Relaxed crystal structures

Nb2Co21B6 (Fm-3m), relaxed in r2SCAN:
{"group": "Fm-3m", "cell": {"a": 10.455}, "sites": [["Nb", "8c", 0.25, 0.25, 0.25], ["Co", "4a", 0, 0, 0], ["Co", "32f", 0.3834, 0.3834, 0.3834], ["Co", "48h", 0, 0.1713, 0.1713], ["B", "24e", 0.2743, 0, 0]]}

Ni21B6Sb2 (Fm-3m), relaxed in r2SCAN:
{"group": "Fm-3m", "cell": {"a": 10.492}, "sites": [["Ni", "4a", 0, 0, 0], ["Ni", "32f", 0.3843, 0.3843, 0.3843], ["Ni", "48h", 0, 0.168, 0.168], ["B", "24e", 0.272, 0, 0], ["Sb", "8c", 0.25, 0.25, 0.25]]}
